Relaxed surfaces of S4Ga3In (P3m1)

Miller indices refer to the conventional cell with roughly a = 3.7 Å, c = 15.5 Å. A slab's termination, or an adsorbate's site, needn't be the most stable one. Unless it was free, the lattice is the bulk crystal's, which may come from another functional.

A (0001) slab (3 Ga, 1 In and 4 S atoms), relaxed in r2SCAN+rVV10 with the first 4 atoms held:
8
Lattice="3.6446 0 0 -1.8223 3.1563 0 0 0 26.9974" pbc="T T F"
Ga 0 2.104 10.646
S 1.822 1.052 11.689
S 0 2.104 14.866
Ga 1.822 1.052 15.909
S 1.822 1.052 7.164
Ga 0 2.104 8.206
In 1.822 1.052 18.523
S 0 2.104 19.824

A (11-20) slab (21 Ga, 7 In and 28 S atoms), relaxed in r2SCAN+rVV10:
56
Lattice="6.3126 0 0 0 15.8004 0 0 0 25.2737" pbc="T T F"
S 5.046 13.915 6.592
In 0.759 12.807 7.129
S 1.136 1.546 7.177
S 1.162 6.11 7.202
S 5.184 9.16 7.208
Ga 0.754 10.212 7.541
Ga 5.617 2.616 7.651
Ga 5.626 5.058 7.667
In 4.169 12.939 8.708
S 2.027 14.21 8.732
Ga 4.212 10.316 8.931
S 4.209 1.475 9.037
Ga 2.135 2.587 8.959
Ga 2.144 5.035 8.977
S 4.213 6.156 9.082
S 2.127 9.213 9.068
In 1.038 13.001 10.73
S 5.184 14.21 10.666
S 1.084 1.553 10.827
S 1.079 6.053 10.845
S 5.25 9.355 10.842
Ga 1.041 10.369 10.837
Ga 5.291 2.562 10.858
Ga 5.293 5.025 10.869
S 4.224 1.512 12.637
Ga 2.121 2.579 12.637
Ga 2.121 5.007 12.637
S 4.22 6.083 12.637
S 2.114 9.349 12.637
Ga 4.218 10.417 12.637
In 4.202 13.025 12.637
S 2.04 14.267 12.637
S 1.084 1.553 14.446
Ga 5.291 2.562 14.416
Ga 5.293 5.025 14.405
S 1.079 6.053 14.429
S 5.25 9.355 14.432
Ga 1.041 10.369 14.437
In 1.038 13.001 14.544
S 5.184 14.21 14.608
S 4.209 1.475 16.237
S 4.213 6.156 16.192
S 2.127 9.213 16.205
Ga 2.135 2.587 16.314
Ga 2.144 5.035 16.297
Ga 4.212 10.316 16.343
S 2.027 14.21 16.541
In 4.169 12.939 16.565
Ga 5.617 2.616 17.623
Ga 5.626 5.058 17.607
Ga 0.754 10.212 17.733
S 1.136 1.546 18.097
S 1.162 6.11 18.072
S 5.184 9.16 18.066
In 0.759 12.807 18.145
S 5.046 13.915 18.682

A (01-17) slab (36 Ga, 12 In and 48 S atoms), relaxed in r2SCAN+rVV10 with the first 38 atoms held:
96
Lattice="7.2892 0 0 -1.8223 27.1625 0 0 0 25.4116" pbc="T T F"
In 0 14.353 10.842
In 3.645 14.353 10.842
S 1.822 2.675 10.893
S 5.467 2.675 10.893
S 0 16.822 11.006
S 3.645 16.822 11.006
Ga 0 1.212 11.13
Ga 3.645 1.212 11.13
Ga 1.822 10.264 11.134
Ga 5.467 10.264 11.134
Ga 0 24.388 11.279
Ga 3.645 24.388 11.279
S 0 8.801 11.37
S 3.645 8.801 11.37
S 0 5.242 12.729
S 3.645 5.242 12.729
In 1.822 16.92 12.678
In 5.467 16.92 12.678
S 1.822 24.641 12.734
S 5.467 24.641 12.734
S 1.822 19.39 12.842
S 5.467 19.39 12.842
Ga 1.822 3.779 12.966
Ga 5.467 3.779 12.966
Ga 0 12.831 12.97
Ga 3.645 12.831 12.97
Ga 1.822 26.955 13.115
Ga 5.467 26.955 13.115
S 1.822 11.369 13.206
S 5.467 11.369 13.206
In 0 19.487 14.514
In 3.645 19.487 14.514
S 1.822 0.046 14.57
S 5.467 0.046 14.57
S 1.822 7.81 14.565
S 5.467 7.81 14.565
Ga 1.822 15.398 14.806
Ga 5.467 15.398 14.806
S 0.001 24.743 7.234
S 3.645 24.758 7.221
S 0.13 11.112 7.291
S 3.517 11.111 7.292
S 0.013 3.638 7.659
S 3.633 3.638 7.658
In 1.823 9.107 7.769
Ga 1.832 23.558 8.088
Ga 5.459 23.559 8.089
Ga -0.001 18.069 8.296
Ga 3.647 18.064 8.298
Ga 5.468 4.369 8.64
Ga 1.823 4.319 8.737
S 1.826 19.713 8.656
S 5.465 19.717 8.651
In 5.469 11.435 8.815
In 1.824 11.871 8.991
S 0 0.162 9.052
S 3.643 0.162 9.051
S 5.468 13.995 9.145
S 1.822 14.314 9.118
Ga 0.119 7.584 9.3
Ga 3.529 7.584 9.297
Ga 0 25.867 9.33
Ga 3.644 25.868 9.325
Ga 1.828 21.668 9.665
Ga 5.463 21.669 9.666
S 5.468 6.303 9.775
S 1.824 6.101 10.07
S 0.001 22.08 11.055
S 3.645 22.077 11.087
Ga 0 6.402 14.709
Ga 3.645 6.403 14.708
S -0.06 22.119 14.67
Ga 1.822 2.406 14.985
Ga 5.472 2.388 14.963
S -0.001 13.943 15.017
S 3.645 13.91 15.012
Ga 3.635 17.476 16.13
In 1.761 22.678 16.297
S 3.504 24.441 16.302
S -0.001 2.654 16.413
S 3.65 2.657 16.409
In 5.472 22.888 16.351
S 3.683 21.017 16.509
Ga 0 5.044 16.679
Ga 3.646 5.049 16.681
S 1.781 16.443 16.871
S 5.498 16.452 16.866
Ga 1.822 7.948 17.003
Ga 5.468 7.948 17.004
Ga -0.002 18.252 17.072
In 1.46 26.008 17.598
S 0 9.004 17.679
S 3.645 9.002 17.68
S 1.822 5.679 17.947
S 5.468 5.679 17.948
S 0.038 23.529 17.906

A (10-17) slab (36 Ga, 12 In and 48 S atoms), relaxed in r2SCAN+rVV10 with the first 38 atoms held:
96
Lattice="7.2892 0 0 1.8223 27.1625 0 0 0 25.5963" pbc="T T F"
Ga 1.822 26.301 10.842
Ga 5.467 26.301 10.842
In 1.822 3.228 11.134
In 5.467 3.228 11.134
S 1.822 10.949 11.078
S 5.467 10.949 11.078
S 1.822 18.712 11.082
S 5.467 18.712 11.082
S 1.822 23.983 11.218
S 5.467 23.983 11.218
Ga 3.645 12.407 11.309
Ga 7.289 12.407 11.309
Ga 1.822 16.393 11.457
Ga 5.467 16.393 11.457
S 3.645 4.841 11.582
S 7.289 4.841 11.582
Ga 3.645 23.734 12.678
Ga 7.289 23.734 12.678
S 3.645 8.381 12.914
S 7.289 8.381 12.914
S 3.645 16.145 12.918
S 7.289 16.145 12.918
In 3.645 0.66 12.97
In 7.289 0.66 12.97
Ga 1.822 9.84 13.145
Ga 5.467 9.84 13.145
S 3.645 21.416 13.054
S 7.289 21.416 13.054
Ga 3.645 13.826 13.293
Ga 7.289 13.826 13.293
S 1.822 2.274 13.418
S 5.467 2.274 13.418
Ga 1.822 21.166 14.514
Ga 5.467 21.166 14.514
S 1.822 13.578 14.754
S 5.467 13.578 14.754
In 3.645 25.255 14.806
In 7.289 25.255 14.806
S 7.498 10.239 7.179
S 3.88 10.548 7.334
S 1.819 15.952 7.371
S 5.467 15.951 7.37
S 3.532 1.993 7.579
S 7.107 2.158 7.629
Ga 7.286 17.178 8.147
Ga 6.469 4.288 8.158
Ga 3.643 17.165 8.16
Ga 1.823 22.714 8.39
Ga 5.464 22.715 8.386
In 5.665 9.547 8.511
In 2.056 9.572 8.48
S 3.643 21.084 8.746
S 7.288 21.095 8.766
Ga 5.233 1.645 9.006
Ga 1.807 1.753 8.986
In 4.188 5.653 9.196
S 7.28 13.437 9.227
S 3.632 13.465 9.241
S 7.28 26.504 9.391
S 3.61 26.553 9.393
In 7.679 6.178 9.465
Ga 1.807 14.905 9.513
Ga 5.464 14.903 9.512
S 2.399 7.496 9.713
Ga 3.644 19.08 9.674
Ga 7.289 19.083 9.675
S 5.729 7.62 9.957
S 1.841 18.72 14.574
S 5.438 18.841 14.757
Ga 3.649 7.368 15.032
Ga 7.295 7.366 15.034
S 1.827 5.951 15.106
S 5.471 5.952 15.104
Ga 5.47 11.261 15.146
Ga 1.826 11.254 15.155
S 1.822 26.846 15.275
S 5.469 26.856 15.281
Ga 7.33 17.776 15.566
Ga 3.567 18.105 15.903
In 5.475 22.8 16.491
S 3.649 11.133 16.592
S 7.291 11.135 16.593
S 7.186 16.125 16.841
Ga 3.649 8.796 16.957
Ga 7.293 8.798 16.957
S 3.552 24.093 17.08
S 7.416 24.067 17.076
In 1.856 22.031 17.169
Ga 1.826 5.947 17.534
Ga 5.471 5.946 17.533
S 3.648 16.94 17.626
Ga 1.97 15.118 17.729
S 3.649 4.922 18.252
S 7.293 4.921 18.251
S 1.826 8.255 18.268
S 5.471 8.255 18.268
